Relaxed structures from a DFT study of these cases:
- N on O's site with added H near the interface of amorphous Al2O3 on amorphous InGaZnO4
- N on O's site near the interface of amorphous Al2O3 on amorphous InGaZnO4

They can include metastable forms and reference structures, such as a clean host or a free molecule. Learned potentials proposed many of the starting structures, and made any amorphous part.

A periodic cell (Al52Ga20In20NO157Zn20, charge +2, net moment 1 μB), relaxed in r2SCAN:
270
Lattice="11 0 0 0 11 0 0 0 25.6374" pbc="T T T"
O 7.54 9.366 0.177
O 0.398 10.036 0.229
In 2.447 3.86 0.436
O 5.717 7.061 0.595
Zn 3.436 0.584 0.707
Zn 6.488 10.765 0.823
In 9.47 9.265 0.889
Ga 5.556 5.178 1.033
In 3.638 7.5 1.038
O 5.763 3.137 1.125
O 1.487 7.803 1.13
O 9.084 4.283 1.238
O 3.725 5.347 1.222
In 0.169 6.202 1.36
Zn 10.66 3.1 1.524
O 10.831 1.191 1.557
O 3.414 9.825 1.558
O 2.92 2.198 1.69
Zn 1.54 9.647 1.846
O 0.872 4.406 2.286
O 5.72 0.254 2.469
O 8.404 7.112 2.468
N 9.695 7.368 2.523
O 8.823 10.361 2.528
Ga 5.954 2.106 2.591
Zn 8.189 5.051 2.812
O 6.268 5.374 2.83
Ga 10.328 0.278 3.056
O 4.362 7.669 3.057
O 7.597 1.865 3.354
Ga 2.876 2.059 3.503
O 0.441 9.754 3.454
In 4.255 9.847 3.523
O 1.055 6.741 3.67
O 4.702 2.614 3.892
Ga 1.333 4.862 4.029
Ga 10.74 8.027 4.046
O 2.883 0.35 4.096
Zn 4.961 4.661 4.096
In 7.38 10.814 4.113
Zn 2.918 7.114 4.245
In 6.149 7.289 4.235
O 9.263 4.471 4.29
O 10.335 1.31 4.55
Zn 8.797 2.632 4.545
O 1.728 3.019 4.548
O 6.005 9.341 4.517
O 3.187 5.202 4.601
Zn 1.613 10.223 5.033
O 2.956 8.833 5.105
O 7.892 6.943 5.252
O 6.223 4.117 5.538
O 8.727 10.055 5.545
Ga 5.533 2.409 5.654
O 6.586 0.955 5.813
Zn 0.153 2.999 5.829
O 10.719 8.215 5.84
O 0.804 4.965 5.906
In 8.332 5.07 6.057
O 5.06 6.793 6.074
In 9.842 0.483 6.502
In 2.724 4.111 6.47
O 3.968 2.317 6.632
O 9.328 2.656 6.559
In 8.707 8.264 6.716
Zn 0.335 6.593 6.81
O 0.912 10.789 6.771
In 3.964 8.328 6.893
Zn 2.584 0.978 7.228
O 4.196 10.436 7.279
O 1.338 2.647 7.374
Zn 5.664 5.48 7.425
O 9.495 6.331 7.479
O 1.812 7.699 7.614
In 6.387 10.863 7.604
O 7.417 4.528 7.854
O 7.072 8.883 7.875
Ga 0.868 9.293 7.911
O 4.032 4.522 8.029
O 8.495 0.475 8.122
In 8.085 2.597 8.419
O 6.072 1.907 8.534
Ga 4.395 2.746 8.602
O 10.157 9.073 8.622
O 4.231 8.358 9.019
O 3.316 1.204 9.145
Zn 8.566 5.546 9.088
In 0.378 3.096 9.197
Ga 3.916 10.254 9.173
O 5.95 6.174 9.312
O 2.003 9.784 9.348
O 0.004 1.094 9.589
O 9.453 3.773 9.562
Zn 2.344 7.617 9.573
In 6.32 8.21 9.712
O 5.7 10.459 9.802
In 9.364 10.948 9.996
O 1.94 3.97 10.104
Zn 1.689 0.452 10.241
Ga 10.057 7.915 10.151
O 8.382 7.096 10.258
O 4.66 3.432 10.413
Ga 4.782 5.31 10.416
O 0.57 6.943 10.374
Zn 6.109 1.303 10.525
O 8.05 1.521 10.544
O 3.276 6.44 10.793
Ga 3.046 2.991 11.317
O 9.82 9.398 11.299
In 1.375 5.408 11.645
In 9.13 2.82 11.749
O 2.202 1.434 11.76
O 5.916 8.545 11.944
O 3.388 9.392 11.855
Zn 7.586 6.313 11.996
Ga 4.264 7.56 12.005
O 10.951 3.726 12.073
O 5.503 5.98 12.069
O 5.202 1.284 12.219
O 8.147 4.55 12.395
Zn 4.996 10.383 12.393
O 2.937 4.253 12.609
O 10.142 1.134 12.787
Ga 0.964 1.292 13.109
Ga 9.823 8.947 13.097
O 8.316 7.782 13.207
Ga 2.288 9.128 13.339
O 0.563 8.255 13.411
Zn 4.422 4.972 13.493
O 3.277 7.351 13.513
Ga 5.941 2.061 13.684
O 7.807 2.202 13.745
O 0.636 5.58 13.656
Al 10.986 3.986 13.841
Ga 6.71 8.473 13.77
O 1.5 10.754 13.937
O 5.908 3.857 14.03
O 6.248 10.227 14.045
Al 7.766 4.091 14.063
O 0.999 2.641 14.33
O 9.497 9.942 14.581
Al 0.66 6.967 14.655
In 9.3 1.064 14.803
O 9.485 3.87 14.813
O 7.476 5.605 15.037
O 3.114 9.246 15.103
O 5.756 7.644 15.216
Al 3.665 7.529 15.335
O 5.321 1.473 15.364
O 4.158 5.722 15.376
O 10.213 7.231 15.598
O 1.992 6.777 15.746
Al 1.94 10.437 15.681
Al 6.174 10.948 15.658
O 3.069 3.418 15.844
Al 5.854 5.705 15.859
Al 9.835 8.973 16.043
Al 1.391 2.548 16.102
Al 2.492 5.07 16.118
Al 8.656 6.491 16.061
O 7.819 0.289 16.221
O 2.224 1.015 16.299
O 10.532 1.887 16.416
Al 4.593 2.77 16.415
O 0.699 4.277 16.411
O 8.203 8.252 16.361
O 0.457 9.662 16.392
Al 9.854 3.59 16.67
O 5.753 4.104 16.794
O 5.533 9.778 16.795
Al 6.525 8.248 16.925
O 8.08 2.776 17.189
O 8.92 5.133 17.195
O 3.978 7.695 17.282
O 6.659 6.418 17.372
Al 7.305 4.276 17.619
O 2.708 10.164 17.684
Al 7.898 1.137 17.77
Al 4.189 9.339 17.84
O 4.272 1.906 17.908
O 2.606 5.239 17.88
Al 2.608 1.039 18.145
O 1.522 2.538 18.113
Al 0.968 9.57 18.108
Al 2.768 6.902 18.335
O 10.258 3.48 18.545
Al 1.137 4.328 18.48
O 1.381 7.934 18.576
O 10.186 9.07 18.591
O 6.483 0.53 18.672
Al 10.88 1.795 18.712
O 6.776 8.522 18.71
O 9.316 0.802 18.761
O 0.848 0.194 18.867
O 0.096 5.731 18.897
Al 7.217 6.806 19.125
O 7.473 4.678 19.333
Al 9.457 5.022 19.259
Al 10.694 7.417 19.285
Al 5.065 1.462 19.438
O 8.937 6.805 19.372
O 4.573 9.344 19.622
Al 9.478 10.29 19.66
Al 6.394 9.967 19.787
O 3.355 0.817 19.885
O 3.511 6.764 19.935
O 1.877 4.271 20.265
O 5.973 6.381 20.321
O 5.908 2.788 20.392
O 0.418 1.911 20.51
O 7.995 10.169 20.531
Al 0.95 0.197 20.748
Al 6.11 4.612 20.698
Al 4.872 7.757 20.717
O 2.017 9.741 20.839
O 5.576 0.313 20.928
O 9.744 4.708 21.039
Al 2.973 5.464 20.988
O 0.109 7.448 21.012
Al 3.72 10.377 20.979
O 10.422 10.364 21.105
Al 1.343 3.043 21.419
O 6.228 8.738 21.467
O 4.384 4.556 21.612
Al 6.483 1.676 21.702
Al 0.161 5.763 21.822
Al 1.661 8.161 21.751
O 3.66 8.367 21.958
O 1.941 6.34 22.109
Al 7.633 9.519 22.119
O 8.181 2.134 22.166
Al 8.733 3.88 22.209
O 7.147 4.725 22.213
O 2.726 2.401 22.384
O 0.992 0.416 22.58
O 0.645 4.072 22.62
O 3.84 10.906 22.806
Al 4.124 3.333 22.873
Al 10.631 10.19 22.868
O 9.089 9.016 22.995
O 5.568 2.291 23.111
O 7.072 10.993 23.128
Al 2.457 0.888 23.302
O 10.269 6.042 23.33
O 0.776 8.824 23.286
O 5.097 6.5 23.485
Al 6.592 5.713 23.578
Al 4.155 7.927 23.573
Al 8.365 1.198 23.718
Al 5.339 10.773 23.73
Al 9.415 7.449 23.8
O 9.242 3.794 23.933
O 7.693 7.025 24.144
O 9.9 0.427 24.159
Al 10.978 4.326 24.207
O 5.401 9.076 24.247
O 4.001 3.389 24.649
O 2.873 8.061 24.735
O 2.083 0.819 24.985
Al 5.626 2.54 25.011
O 6.574 4.594 24.999
Al 1.104 8.426 25.016
O 7.51 1.983 25.077
Al 6.588 8.057 25.114
O 5.181 0.718 25.258
O 0.346 2.794 25.254
O 1.003 5.269 25.323
O 10.282 7.75 25.329
Al 0.319 0.931 25.413
Ga 8.17 3.699 25.43

A periodic cell (Al52Ga20In20NO157Zn20, charge +3, net moment 2 μB), relaxed in r2SCAN:
270
Lattice="11 0 0 0 11 0 0 0 25.6374" pbc="T T T"
O 7.513 9.352 0.152
O 0.487 10.07 0.196
In 2.485 3.846 0.397
O 5.755 7.064 0.634
Zn 3.453 0.593 0.699
In 9.479 9.525 0.665
Zn 6.408 10.698 0.814
Ga 5.568 5.172 1.025
In 3.675 7.503 1.031
O 5.756 3.126 1.123
O 1.513 7.83 1.139
O 9.077 4.296 1.247
O 3.734 5.346 1.216
In 0.257 6.219 1.335
Zn 10.649 3.092 1.518
O 3.448 9.823 1.541
O 10.843 1.178 1.551
O 2.909 2.206 1.68
Zn 1.571 9.68 1.852
O 0.808 4.427 2.294
O 5.731 0.234 2.482
O 8.46 7.133 2.492
N 9.624 7.512 2.525
O 8.845 10.356 2.482
Ga 5.956 2.088 2.583
O 6.284 5.349 2.826
Zn 8.125 4.798 2.876
Ga 10.32 0.284 3.066
O 4.352 7.652 3.066
O 7.615 1.882 3.324
Ga 2.872 2.058 3.491
O 0.453 9.75 3.451
In 4.258 9.832 3.525
O 1.034 6.728 3.608
O 4.696 2.59 3.881
O 2.867 0.332 4.039
Ga 1.308 4.836 4.032
Zn 4.946 4.629 4.072
Ga 10.855 8.058 4.084
In 7.389 10.795 4.087
O 9.257 4.391 4.338
Zn 2.915 7.089 4.251
In 6.087 7.261 4.293
O 1.706 3 4.529
O 6.009 9.325 4.511
O 10.326 1.285 4.576
O 3.168 5.183 4.575
Zn 8.721 2.553 4.666
O 2.928 8.814 5.094
Zn 1.636 10.261 5.052
O 7.884 6.93 5.206
O 6.23 4.092 5.5
O 8.74 10.034 5.518
Ga 5.521 2.393 5.655
O 6.596 0.945 5.789
Zn 0.13 2.974 5.819
O 0.79 4.962 5.893
O 10.703 8.175 5.851
In 8.3 5.067 6.062
O 5.015 6.771 6.099
In 9.835 0.443 6.544
In 2.706 4.095 6.465
O 3.95 2.301 6.615
O 9.322 2.605 6.602
In 8.68 8.251 6.707
O 0.906 10.768 6.778
Zn 0.313 6.563 6.855
In 3.923 8.32 6.911
Zn 2.564 0.979 7.254
O 4.168 10.426 7.274
O 1.319 2.643 7.366
Zn 5.64 5.482 7.468
O 9.459 6.319 7.471
O 1.796 7.683 7.619
In 6.369 10.849 7.593
O 7.027 8.851 7.838
O 7.388 4.514 7.852
Ga 0.858 9.28 7.932
O 4.013 4.506 8.013
O 8.464 0.437 8.14
In 8.067 2.581 8.439
O 6.054 1.895 8.514
Ga 4.385 2.743 8.604
O 10.139 9.052 8.603
O 4.217 8.352 9.026
O 3.309 1.198 9.149
Zn 8.534 5.537 9.097
In 0.363 3.091 9.204
Ga 3.906 10.248 9.181
O 5.938 6.165 9.335
O 1.993 9.775 9.356
O 10.991 1.075 9.541
O 9.438 3.774 9.558
Zn 2.335 7.61 9.59
In 6.313 8.209 9.713
O 5.701 10.451 9.779
In 9.347 10.959 10.028
O 1.933 3.961 10.098
Ga 10.044 7.91 10.147
Zn 1.666 0.445 10.243
O 8.365 7.1 10.251
O 4.656 3.427 10.409
O 0.556 6.933 10.361
Zn 6.091 1.29 10.521
O 8.031 1.538 10.54
Ga 4.781 5.304 10.456
O 3.271 6.437 10.806
Ga 3.04 2.983 11.314
O 9.82 9.393 11.293
In 1.371 5.403 11.644
O 2.184 1.431 11.751
In 9.111 2.829 11.762
O 5.912 8.55 11.943
O 3.384 9.399 11.852
Zn 7.58 6.325 12.007
Ga 4.261 7.565 12.014
O 10.939 3.73 12.07
O 5.498 5.985 12.092
O 5.192 1.284 12.217
O 8.137 4.562 12.399
Zn 4.981 10.385 12.42
O 2.941 4.25 12.599
O 10.132 1.127 12.763
Ga 0.951 1.292 13.105
Ga 9.824 8.95 13.097
O 8.314 7.791 13.206
Ga 2.283 9.133 13.339
O 0.561 8.255 13.402
Zn 4.411 4.967 13.51
O 3.269 7.362 13.518
Ga 5.94 2.064 13.678
O 7.808 2.209 13.733
O 0.646 5.578 13.657
Al 10.979 3.991 13.84
Ga 6.709 8.48 13.774
O 1.489 10.756 13.934
O 5.905 3.857 14.032
O 6.245 10.234 14.047
Al 7.759 4.101 14.068
O 0.986 2.64 14.325
O 9.498 9.95 14.577
Al 0.662 6.971 14.65
In 9.298 1.07 14.799
O 9.48 3.876 14.813
O 7.473 5.613 15.043
O 3.113 9.26 15.102
O 5.757 7.654 15.221
Al 3.661 7.54 15.337
O 5.322 1.48 15.358
O 4.157 5.733 15.378
O 10.213 7.238 15.588
O 1.988 6.788 15.749
Al 1.935 10.446 15.677
Al 6.174 10.957 15.66
O 3.066 3.427 15.834
Al 5.852 5.722 15.866
Al 9.837 8.98 16.037
Al 1.389 2.553 16.096
Al 2.49 5.078 16.114
Al 8.659 6.498 16.06
O 7.819 0.3 16.219
O 2.224 1.022 16.295
O 10.529 1.892 16.416
Al 4.596 2.784 16.404
O 0.698 4.281 16.413
O 8.207 8.26 16.365
O 0.456 9.669 16.394
Al 9.853 3.596 16.671
O 5.755 4.118 16.794
O 5.537 9.79 16.802
Al 6.529 8.259 16.93
O 8.083 2.789 17.189
O 8.927 5.145 17.198
O 3.978 7.707 17.28
O 6.661 6.428 17.38
Al 7.308 4.29 17.617
O 2.707 10.177 17.691
Al 7.906 1.148 17.767
Al 4.189 9.35 17.838
O 4.279 1.918 17.897
O 2.608 5.245 17.875
Al 2.616 1.05 18.138
O 1.523 2.541 18.113
Al 0.968 9.579 18.109
Al 2.769 6.909 18.328
Al 1.141 4.334 18.475
O 10.263 3.487 18.551
O 1.389 7.948 18.591
O 10.191 9.075 18.598
O 6.493 0.542 18.676
Al 10.883 1.801 18.714
O 6.779 8.532 18.717
O 9.317 0.812 18.769
O 0.845 0.195 18.882
O 0.108 5.738 18.912
Al 7.227 6.817 19.127
O 7.482 4.684 19.334
Al 9.464 5.031 19.26
Al 10.7 7.426 19.292
Al 5.073 1.478 19.425
O 8.945 6.813 19.38
O 4.578 9.356 19.624
Al 9.484 10.297 19.661
Al 6.402 9.98 19.785
O 3.368 0.835 19.876
O 3.527 6.766 19.921
O 1.901 4.27 20.255
O 5.989 6.392 20.332
O 5.914 2.799 20.391
O 0.419 1.916 20.521
O 8.002 10.165 20.537
Al 6.125 4.622 20.691
Al 4.88 7.768 20.704
Al 0.942 0.204 20.759
O 5.585 0.32 20.93
O 2.028 9.766 20.869
O 9.752 4.725 21.049
Al 2.989 5.469 20.974
O 0.113 7.462 21.022
Al 3.732 10.405 20.964
O 10.419 10.364 21.118
Al 1.358 3.052 21.406
O 6.225 8.742 21.487
O 4.404 4.578 21.626
Al 6.5 1.681 21.687
Al 1.68 8.161 21.745
Al 0.175 5.772 21.818
O 3.66 8.341 21.955
O 1.951 6.338 22.096
Al 7.645 9.509 22.122
O 8.201 2.124 22.172
Al 8.746 3.871 22.202
O 7.158 4.712 22.211
O 2.741 2.398 22.366
O 0.966 0.429 22.617
O 0.662 4.073 22.614
O 3.84 10.901 22.798
Al 4.143 3.326 22.853
Al 10.639 10.171 22.871
O 9.1 9.009 23.024
O 5.582 2.275 23.103
O 7.087 10.981 23.135
Al 2.465 0.894 23.285
O 0.786 8.816 23.294
O 10.328 6.053 23.36
Al 6.623 5.698 23.576
O 5.157 6.544 23.566
Al 4.167 7.94 23.567
Al 8.361 1.184 23.724
Al 5.347 10.784 23.712
Al 9.446 7.441 23.83
O 9.255 3.82 23.927
O 9.875 0.377 24.234
Al 10.995 4.351 24.192
O 7.732 6.998 24.157
O 5.393 9.095 24.258
O 4.028 3.399 24.628
O 2.891 8.052 24.74
O 2.123 0.887 24.976
Al 5.647 2.543 25.003
O 6.582 4.582 25
Al 1.142 8.441 25.014
O 7.523 1.994 25.073
Al 6.574 8.022 25.075
O 5.186 0.724 25.249
O 0.337 2.813 25.252
O 1.051 5.267 25.311
Al 0.367 0.969 25.401
Ga 8.188 3.703 25.419
O 10.296 7.779 25.384

A periodic cell (Al52Ga20In20NO157Zn20, charge +1), relaxed in r2SCAN:
270
Lattice="11 0 0 0 11 0 0 0 25.6374" pbc="T T T"
O 7.565 9.39 0.185
O 0.351 10.025 0.238
In 2.415 3.874 0.45
O 5.678 7.046 0.56
Zn 3.448 0.585 0.725
Zn 6.648 10.879 0.864
In 3.604 7.503 1.047
In 9.447 9.127 1.036
O 5.746 3.155 1.117
Ga 5.533 5.178 1.051
O 1.462 7.796 1.135
O 9.083 4.272 1.248
O 3.7 5.351 1.222
In 0.085 6.232 1.378
Zn 10.668 3.11 1.526
O 10.872 1.209 1.569
O 3.371 9.833 1.578
O 2.924 2.209 1.7
Zn 1.495 9.645 1.847
O 0.851 4.439 2.294
O 5.697 0.303 2.452
O 8.243 7.094 2.468
N 9.646 7.511 2.474
O 8.721 10.534 2.47
Ga 5.902 2.154 2.605
Zn 8.239 5.161 2.814
O 6.244 5.349 2.838
Ga 10.297 0.291 3.035
O 4.39 7.681 3.034
O 7.518 1.944 3.42
O 0.382 9.758 3.45
Ga 2.858 2.066 3.513
In 4.257 9.858 3.513
O 1.084 6.76 3.705
O 4.669 2.654 3.917
Ga 1.33 4.89 4.035
In 6.313 7.331 4.048
Ga 10.676 7.968 4.025
O 2.884 0.364 4.132
In 7.363 10.87 4.119
Zn 4.97 4.734 4.162
Zn 2.962 7.123 4.243
O 9.291 4.505 4.303
O 10.315 1.331 4.53
Zn 8.818 2.677 4.509
O 1.71 3.037 4.547
O 6.028 9.352 4.477
O 3.178 5.212 4.636
Zn 1.586 10.188 4.996
O 2.976 8.849 5.097
O 7.913 6.961 5.296
O 8.708 10.077 5.55
Ga 5.531 2.425 5.644
O 6.214 4.136 5.59
O 6.574 0.969 5.835
Zn 0.152 3.017 5.822
O 10.717 8.228 5.823
O 0.801 4.971 5.927
O 5.118 6.801 5.99
In 8.361 5.09 6.069
In 9.848 0.499 6.476
In 2.721 4.125 6.484
O 3.973 2.332 6.646
O 9.341 2.667 6.564
In 8.721 8.286 6.72
Zn 0.345 6.615 6.794
In 4.046 8.329 6.84
O 0.919 10.794 6.755
Zn 2.596 0.974 7.19
O 4.229 10.438 7.264
O 1.342 2.643 7.369
Zn 5.678 5.482 7.362
O 9.518 6.353 7.508
O 1.824 7.706 7.598
In 6.404 10.876 7.612
O 7.442 4.533 7.861
O 7.099 8.908 7.9
Ga 0.886 9.298 7.891
O 4.046 4.537 8.043
O 8.515 0.488 8.116
In 8.096 2.603 8.409
O 6.083 1.91 8.555
Ga 4.4 2.744 8.595
O 10.177 9.089 8.628
O 4.247 8.352 8.983
O 3.319 1.2 9.126
Zn 8.58 5.549 9.09
Ga 3.921 10.248 9.146
In 0.383 3.093 9.179
O 5.961 6.178 9.279
O 2.018 9.785 9.337
Zn 2.36 7.606 9.534
O 0.015 1.104 9.626
O 9.462 3.766 9.575
In 6.322 8.206 9.706
O 5.687 10.456 9.825
In 9.379 10.937 9.979
O 1.937 3.971 10.1
Ga 10.067 7.913 10.14
Zn 1.711 0.456 10.232
O 8.391 7.095 10.266
O 4.658 3.429 10.412
Ga 4.78 5.31 10.362
O 0.581 6.945 10.372
Zn 6.118 1.307 10.527
O 8.062 1.501 10.553
O 3.28 6.439 10.773
Ga 3.044 2.998 11.314
O 9.827 9.391 11.299
In 1.373 5.409 11.639
In 9.149 2.811 11.734
O 2.219 1.431 11.763
O 5.919 8.534 11.944
O 3.391 9.378 11.855
O 5.506 5.967 12.037
Zn 7.587 6.299 11.987
Ga 4.266 7.547 11.993
O 10.964 3.717 12.077
O 5.212 1.279 12.223
O 8.157 4.537 12.392
Zn 5.008 10.374 12.359
O 2.931 4.256 12.611
O 10.153 1.134 12.8
Ga 0.977 1.287 13.108
Ga 9.825 8.936 13.092
O 8.318 7.77 13.208
Ga 2.295 9.118 13.339
O 0.568 8.249 13.418
Zn 4.433 4.971 13.471
O 3.288 7.335 13.509
Ga 5.944 2.055 13.688
O 0.629 5.576 13.653
O 7.808 2.193 13.757
Al 10.996 3.976 13.843
Ga 6.711 8.465 13.765
O 1.512 10.747 13.939
O 5.912 3.854 14.025
O 6.252 10.219 14.043
Al 7.775 4.079 14.059
O 1.014 2.635 14.332
O 9.502 9.931 14.578
Al 0.662 6.958 14.657
In 9.304 1.054 14.803
O 9.493 3.86 14.813
O 7.482 5.593 15.033
O 3.113 9.229 15.104
O 5.758 7.632 15.211
Al 3.671 7.513 15.331
O 5.326 1.463 15.369
O 4.164 5.708 15.374
O 10.216 7.219 15.604
O 1.997 6.762 15.741
Al 1.946 10.425 15.685
Al 6.178 10.935 15.656
O 3.075 3.406 15.854
Al 5.859 5.688 15.852
Al 9.838 8.964 16.039
Al 1.397 2.537 16.105
Al 2.498 5.058 16.122
Al 8.655 6.48 16.063
O 7.823 0.273 16.222
O 2.229 1.003 16.304
O 10.538 1.877 16.412
Al 4.596 2.755 16.425
O 0.705 4.267 16.409
O 8.205 8.243 16.357
O 0.458 9.654 16.394
Al 9.86 3.579 16.668
O 5.758 4.09 16.793
O 5.532 9.765 16.791
Al 6.527 8.237 16.922
O 8.082 2.759 17.189
O 8.919 5.117 17.19
O 3.982 7.681 17.286
O 6.664 6.408 17.363
Al 7.308 4.258 17.62
O 2.711 10.148 17.682
Al 7.899 1.12 17.773
Al 4.195 9.326 17.846
O 4.274 1.893 17.918
O 2.609 5.229 17.885
O 1.527 2.531 18.115
Al 0.97 9.56 18.112
Al 2.609 1.025 18.155
Al 2.773 6.893 18.344
O 10.26 3.468 18.54
Al 1.137 4.319 18.487
O 1.38 7.92 18.565
O 10.189 9.063 18.596
O 6.483 0.514 18.67
Al 10.883 1.786 18.717
O 6.781 8.512 18.704
O 9.322 0.79 18.759
O 0.857 0.188 18.863
O 0.09 5.72 18.883
Al 7.214 6.793 19.122
O 7.471 4.667 19.33
Al 9.455 5.008 19.26
Al 10.694 7.405 19.282
O 8.935 6.793 19.366
Al 5.068 1.445 19.451
O 4.575 9.328 19.624
Al 9.479 10.282 19.668
Al 6.394 9.949 19.795
O 3.354 0.798 19.893
O 3.5 6.76 19.95
O 1.86 4.27 20.276
O 5.963 6.367 20.309
O 5.912 2.774 20.399
O 0.422 1.903 20.508
O 7.994 10.168 20.535
Al 0.961 0.188 20.75
Al 6.105 4.6 20.706
Al 4.872 7.741 20.739
O 2.015 9.724 20.828
O 5.575 0.301 20.927
O 9.743 4.684 21.029
Al 2.962 5.458 21.001
O 0.111 7.433 21.004
Al 3.722 10.354 20.998
O 10.428 10.363 21.105
Al 1.332 3.035 21.433
O 6.236 8.727 21.457
O 4.372 4.535 21.596
Al 6.477 1.661 21.723
Al 0.148 5.754 21.829
Al 1.653 8.159 21.761
O 3.662 8.383 21.967
O 1.933 6.336 22.124
Al 7.626 9.523 22.129
O 8.171 2.141 22.173
Al 8.727 3.89 22.225
O 7.145 4.74 22.215
O 2.719 2.398 22.391
O 1.01 0.409 22.571
O 0.633 4.068 22.632
O 3.853 10.91 22.821
Al 4.114 3.336 22.881
Al 10.628 10.195 22.875
O 9.085 9.016 22.983
O 7.059 0.005 23.128
O 5.565 2.309 23.119
Al 2.462 0.884 23.318
O 10.203 6.02 23.297
O 0.776 8.83 23.278
O 5.062 6.474 23.411
Al 6.573 5.726 23.585
Al 4.149 7.914 23.586
Al 8.371 1.21 23.727
Al 9.393 7.448 23.799
Al 5.338 10.758 23.773
O 9.23 3.761 23.95
O 9.911 0.448 24.132
Al 10.962 4.304 24.224
O 7.665 7.043 24.154
O 5.405 9.056 24.25
O 3.976 3.39 24.653
O 2.854 8.057 24.735
O 2.082 0.791 24.997
Al 5.605 2.544 25.016
O 6.563 4.59 24.99
Al 1.068 8.422 25.023
O 7.507 1.964 25.106
Al 6.601 8.084 25.165
O 5.191 0.724 25.276
O 0.361 2.78 25.253
O 0.947 5.273 25.343
O 10.295 7.731 25.288
Al 0.315 0.903 25.429
Ga 8.15 3.697 25.452
